Relaxed surfaces of KRb3B4F16 (P21/m)

Miller indices refer to the conventional cell with roughly a = 17.9 Å, b = 5.5 Å, c = 7.2 Å, beta = 90.2°. A slab's termination, or an adsorbate's site, needn't be the most stable one. Unless it was free, the lattice is the bulk crystal's, which may come from another functional.

A (410) slab (24 B, 96 F, 6 K and 18 Rb atoms), relaxed in r2SCAN:
144
Lattice="7.1926 0 0 0.1057 28.3136 0 0 0 25.7319" pbc="T T F"
F 6.399 1.188 8.094
F 4.53 8.386 8.051
F 4.863 22.312 8.068
F 6.574 15.618 8.188
F 4.991 2.996 8.325
F 5.956 10.18 8.285
F 6.116 24.208 8.445
F 5.146 17.402 8.467
F 1.273 7.025 8.827
F 2.552 14.217 8.821
F 3.007 5.521 8.933
Rb 5.802 5.729 8.948
B 5.133 9.253 8.942
F 0.811 12.716 8.868
Rb 5.217 12.926 8.947
B 5.817 2.07 8.982
F 1.275 21.269 9.021
B 5.234 23.264 8.998
Rb 5.184 26.87 9
F 2.543 28.144 8.952
B 5.953 16.445 9.103
F 0.785 26.666 9.055
F 3.109 19.879 9.153
K 5.857 19.961 9.234
F 4.114 23.939 9.517
B 1.74 13.42 9.638
F 6.798 2.78 9.705
B 2.079 6.256 9.674
Rb 1.316 9.811 9.714
F 4.167 9.961 9.687
Rb 2.453 2.643 9.793
F 5.932 8.504 9.844
Rb 2.542 16.957 9.776
B 1.733 27.373 9.794
F 5.023 1.339 9.904
F 6.901 17.12 9.898
B 2.116 20.545 9.874
F 5.137 15.658 9.958
K 1.27 23.898 9.984
F 5.913 22.61 10.062
F 2.567 12.478 10.297
F 1.25 5.344 10.371
F 2.55 26.432 10.466
F 2.729 7.092 10.595
F 1.094 14.219 10.592
F 1.331 19.583 10.554
F 1.113 28.206 10.738
F 2.692 21.415 10.813
F 6.657 11.414 11.336
F 4.34 4.191 11.409
F 4.485 18.373 11.375
F 6.633 25.37 11.483
F 5.754 5.951 11.776
F 5.255 13.165 11.78
F 5.234 27.143 11.844
F 5.863 20.105 11.935
B 4.941 4.973 12.389
Rb 4.733 8.543 12.43
B 6.061 12.155 12.351
B 5.025 19.084 12.44
Rb 6.189 1.406 12.503
F 3.31 1.469 12.546
F 1.535 2.912 12.524
F 0.417 8.613 12.466
F 2.207 10.035 12.459
K 6.262 15.635 12.451
F 3.384 15.735 12.511
F 1.586 17.162 12.494
B 6.034 26.157 12.46
F 0.39 22.64 12.559
Rb 4.718 22.62 12.597
F 2.168 24.078 12.598
F 5.236 11.319 13.134
Rb 2.686 12.777 13.135
F 5.763 4.171 13.208
F 3.988 5.614 13.186
Rb 1.109 5.678 13.229
F 7.014 12.757 13.173
F 5.818 18.235 13.238
F 4.02 19.662 13.22
B 2.358 2.111 13.343
B 1.37 9.24 13.272
B 2.379 16.313 13.292
K 1.142 19.762 13.281
F 5.197 25.362 13.272
F 6.987 26.784 13.266
Rb 2.671 26.854 13.302
B 1.343 23.242 13.381
F 1.541 15.292 13.796
F 2.17 8.254 13.888
F 1.544 1.133 13.955
F 2.149 22.232 13.952
F 0.771 10.028 14.249
F 2.958 2.892 14.323
F 2.919 17.024 14.356
F 0.747 23.983 14.396
F 4.712 13.982 14.918
F 6.292 7.191 14.993
F 6.31 21.178 15.14
F 4.675 28.306 15.136
F 6.073 15.815 15.178
F 4.854 8.966 15.266
F 6.048 1.739 15.361
F 4.837 22.919 15.435
K 6.134 11.499 15.748
F 1.491 12.787 15.67
F 2.275 5.745 15.828
F 0.503 18.277 15.834
F 2.267 19.739 15.774
Rb 4.846 4.441 15.939
B 5.671 8.024 15.938
B 5.288 14.853 15.857
F 1.472 26.893 15.888
F 0.5 4.303 16.027
Rb 4.862 18.44 15.956
F 3.237 25.436 16.045
Rb 6.088 25.586 16.018
B 5.22 0.828 16.058
B 5.664 21.978 16.094
F 3.29 11.458 16.215
K 1.547 15.436 16.498
F 4.295 15.518 16.578
B 1.451 18.952 16.628
B 1.482 5.013 16.75
Rb 2.22 8.527 16.731
F 6.62 8.731 16.677
B 2.17 12.134 16.734
F 6.129 14.128 16.71
Rb 1.497 1.355 16.783
F 4.291 1.562 16.799
F 4.861 7.253 16.78
Rb 2.187 22.471 16.785
B 2.271 26.144 16.79
F 6.026 0.058 16.905
F 4.852 21.18 16.911
F 6.593 22.681 16.864
F 1.288 11.189 17.287
F 2.258 17.995 17.265
F 2.307 4.087 17.407
F 1.448 25.217 17.447
F 0.83 19.779 17.544
F 0.899 5.895 17.638
F 2.541 13.085 17.664
F 2.874 27.011 17.681

A (001) slab (16 B, 64 F, 4 K and 12 Rb atoms), relaxed in r2SCAN:
96
Lattice="5.4822 0 0 0 17.9106 0 0 0 29.456" pbc="T T F"
F 4.112 6.021 7.926
F 4.112 15.132 8.028
F 4.112 3.753 8.348
F 4.112 12.855 8.407
Rb 1.371 7.332 8.725
B 4.112 5.02 8.898
F 2.963 9.642 8.89
F 5.26 9.642 8.89
F 2.962 0.546 8.97
F 5.262 0.546 8.97
B 4.112 14.114 8.976
K 1.371 16.306 9.018
F 2.964 5.179 9.716
F 5.26 5.179 9.716
B 4.112 9.518 9.686
B 4.112 0.469 9.772
F 2.961 14.255 9.798
F 5.263 14.255 9.798
Rb 1.371 2.748 9.887
Rb 1.371 11.8 9.941
F 4.112 8.255 10.298
F 4.112 17.154 10.451
F 4.112 1.53 10.69
F 4.112 10.532 10.657
F 1.371 7.33 11.559
F 1.371 16.285 11.689
F 1.371 0.663 11.89
F 1.371 9.607 11.91
Rb 4.112 6.056 12.272
Rb 4.112 15.101 12.385
F 0.225 3.638 12.492
F 2.516 3.638 12.492
B 1.371 8.353 12.516
F 0.231 12.752 12.558
F 2.51 12.752 12.558
B 1.371 17.368 12.585
B 1.371 3.752 13.305
F 0.229 8.217 13.33
F 2.512 8.217 13.33
B 1.371 12.867 13.377
F 0.229 17.283 13.403
F 2.512 17.283 13.403
K 4.112 1.609 13.545
Rb 4.112 10.593 13.562
F 1.371 4.991 13.944
F 1.371 14.108 14.017
F 1.371 2.704 14.234
F 1.371 11.824 14.31
F 4.112 6.002 15.146
F 4.112 15.121 15.222
F 4.112 3.718 15.439
F 4.112 12.835 15.512
Rb 1.371 7.232 15.894
K 1.371 16.217 15.911
F 2.971 0.542 16.053
F 5.253 0.542 16.053
B 4.112 4.958 16.079
F 2.97 9.609 16.126
F 5.253 9.609 16.126
B 4.112 14.074 16.15
B 4.112 0.457 16.871
F 2.972 5.074 16.898
F 5.251 5.074 16.898
B 4.112 9.473 16.94
F 2.966 14.187 16.964
F 5.257 14.187 16.964
Rb 1.371 2.725 17.071
Rb 1.371 11.769 17.184
F 4.112 8.219 17.546
F 4.112 17.163 17.566
F 4.112 1.541 17.767
F 4.112 10.496 17.897
F 1.371 7.294 18.798
F 1.371 16.296 18.766
F 1.371 0.672 19.005
F 1.371 9.571 19.158
Rb 4.112 6.026 19.515
Rb 4.112 15.077 19.569
F 0.219 3.571 19.658
F 2.522 3.571 19.658
F 0.222 12.647 19.74
F 2.519 12.647 19.74
B 1.371 17.357 19.684
B 1.371 8.308 19.77
K 4.112 1.52 20.438
B 1.371 3.711 20.48
F 0.221 17.28 20.486
F 2.52 17.28 20.486
F 0.222 8.184 20.566
F 2.519 8.184 20.566
B 1.371 12.806 20.558
Rb 4.112 10.494 20.731
F 1.371 4.971 21.049
F 1.371 14.073 21.108
F 1.371 2.694 21.428
F 1.371 11.804 21.53

A (10-1) slab (16 B, 64 F, 4 K and 12 Rb atoms), relaxed in r2SCAN:
96
Lattice="5.4822 0 0 0 19.3403 0 0 0 30.5314" pbc="T T F"
F 0.218 4.127 7.836
F 2.523 4.127 7.836
F 1.371 7.848 8.373
K 4.112 1.966 8.516
B 1.371 3.976 8.628
Rb 4.112 6.4 8.7
F 1.371 2.673 9.16
F 1.371 9.874 9.475
F 1.371 4.931 9.644
B 1.371 8.504 9.613
F 2.978 0.125 10.066
F 5.245 0.125 10.066
F 0.223 8.092 10.336
F 2.518 8.092 10.336
F 4.112 3.302 10.684
B 4.112 19.005 10.774
F 4.112 17.632 10.87
F 0.223 12.755 11.346
F 2.518 12.755 11.346
F 4.112 5.489 11.365
Rb 4.112 10.362 11.439
B 4.112 4.153 11.797
Rb 1.371 1.536 11.936
Rb 4.112 15.042 11.917
F 1.371 16.293 11.858
F 4.112 0.255 12.057
B 1.371 12.506 12.112
Rb 1.371 6.327 12.436
F 1.371 11.145 12.495
F 2.969 3.915 12.571
F 5.254 3.915 12.571
F 1.371 18.298 13.003
B 1.371 16.907 13.104
F 1.371 13.32 13.247
F 2.971 8.45 13.466
F 5.252 8.45 13.466
F 0.226 16.499 13.826
F 2.516 16.499 13.826
F 4.112 11.587 14.099
B 4.112 8.032 14.181
F 4.112 6.644 14.3
F 4.112 13.856 14.529
F 0.226 1.486 14.634
F 2.515 1.486 14.634
K 4.112 18.549 14.813
F 1.371 5.267 15.092
B 4.112 12.58 15.083
Rb 1.371 10.136 15.184
Rb 4.112 3.775 15.348
B 1.371 1.332 15.448
F 4.112 8.645 15.439
K 1.371 14.704 15.718
F 2.967 12.426 15.897
F 5.256 12.426 15.897
F 1.371 0.056 16.002
F 1.371 7.268 16.231
F 1.371 2.324 16.432
B 1.371 5.879 16.351
F 2.967 16.753 16.706
F 5.257 16.753 16.706
F 0.23 5.462 17.066
F 2.511 5.462 17.066
F 4.112 0.592 17.284
B 4.112 16.345 17.427
F 4.112 14.954 17.529
F 4.112 2.767 18.037
F 0.228 9.997 17.96
F 2.513 9.997 17.96
Rb 4.112 7.585 18.095
B 4.112 1.406 18.419
F 1.371 13.657 18.475
Rb 4.112 12.376 18.595
Rb 1.371 18.21 18.615
B 1.371 9.759 18.734
F 4.112 16.959 18.673
Rb 1.371 3.55 19.092
F 2.964 1.157 19.185
F 5.259 1.157 19.185
F 1.371 8.423 19.166
F 1.371 15.62 19.661
F 1.371 10.61 19.847
B 1.371 14.247 19.757
F 2.964 5.819 20.195
F 5.26 5.819 20.195
F 0.237 13.787 20.465
F 2.504 13.787 20.465
B 4.112 5.408 20.918
F 4.112 8.981 20.887
F 4.112 4.038 21.056
F 4.112 11.239 21.371
Rb 1.371 7.512 21.831
B 4.112 9.936 21.903
K 1.371 11.946 22.015
F 4.112 6.064 22.159
F 2.959 9.785 22.695
F 5.265 9.785 22.695

A (20-1) slab (16 B, 64 F, 4 K and 12 Rb atoms), relaxed in r2SCAN:
96
Lattice="5.4822 0 0 0 23.0384 0 0 0 26.8262" pbc="T T F"
Rb 4.112 18.066 8.197
K 4.112 6.516 8.348
F 0.217 8.778 8.344
F 2.524 8.778 8.344
F 0.222 20.455 8.443
F 2.52 20.455 8.443
B 1.371 8.382 9.045
F 1.371 6.969 9.117
F 1.371 18.606 9.129
B 1.371 20.026 9.128
F 2.975 15.691 9.244
F 5.248 15.691 9.244
F 2.979 4.239 9.251
F 5.244 4.239 9.251
F 4.112 2.243 9.417
F 4.112 13.728 9.643
Rb 4.112 10.883 9.705
B 4.112 3.578 9.772
B 4.112 15.096 9.83
Rb 4.112 22.505 9.77
F 1.371 12.168 9.943
F 1.371 0.666 10.055
F 1.371 8.94 10.316
F 1.371 20.514 10.427
F 4.112 6.928 10.84
F 4.112 18.602 10.838
F 4.112 3.713 11.177
F 4.112 15.402 11.211
B 1.371 12.393 11.314
B 1.371 0.9 11.427
Rb 1.371 5.087 11.44
Rb 1.371 16.695 11.42
F 1.371 13.749 11.635
F 1.371 2.259 11.728
F 4.112 8.948 11.936
F 0.228 11.781 11.883
F 2.514 11.781 11.883
F 0.226 0.298 11.999
F 2.515 0.298 11.999
F 4.112 20.612 11.96
B 4.112 7.561 12.091
B 4.112 19.224 12.095
F 2.969 7.163 12.804
F 5.254 7.163 12.804
F 2.965 18.821 12.803
F 5.259 18.821 12.803
K 1.371 21.044 13.318
Rb 1.371 9.488 13.354
K 4.112 1.995 13.508
Rb 4.112 13.551 13.472
F 0.224 4.217 14.023
F 2.517 4.217 14.023
F 0.228 15.876 14.022
F 2.513 15.876 14.022
B 1.371 3.814 14.731
B 1.371 15.477 14.736
F 2.967 22.74 14.827
F 5.256 22.74 14.827
F 1.371 2.426 14.866
F 2.969 11.258 14.943
F 5.255 11.258 14.943
F 1.371 14.09 14.891
F 4.112 20.78 15.098
F 4.112 9.29 15.191
Rb 4.112 6.343 15.407
Rb 4.112 17.951 15.386
B 4.112 22.138 15.399
B 4.112 10.646 15.512
F 1.371 7.637 15.615
F 1.371 19.326 15.649
F 1.371 4.436 15.988
F 1.371 16.11 15.986
F 4.112 2.524 16.4
F 4.112 14.098 16.51
F 4.112 22.373 16.771
F 4.112 10.87 16.883
B 1.371 7.942 16.996
Rb 1.371 0.533 17.056
Rb 1.371 12.155 17.121
B 1.371 19.461 17.055
F 1.371 9.311 17.183
F 1.371 20.796 17.409
F 0.234 7.347 17.582
F 2.507 7.347 17.582
F 0.238 18.799 17.576
F 2.503 18.799 17.576
B 4.112 3.012 17.698
F 4.112 4.432 17.697
F 4.112 16.069 17.71
B 4.112 14.656 17.781
F 2.963 2.583 18.383
F 5.261 2.583 18.383
F 2.958 14.26 18.482
F 5.265 14.26 18.482
K 1.371 16.522 18.478
Rb 1.371 4.972 18.629
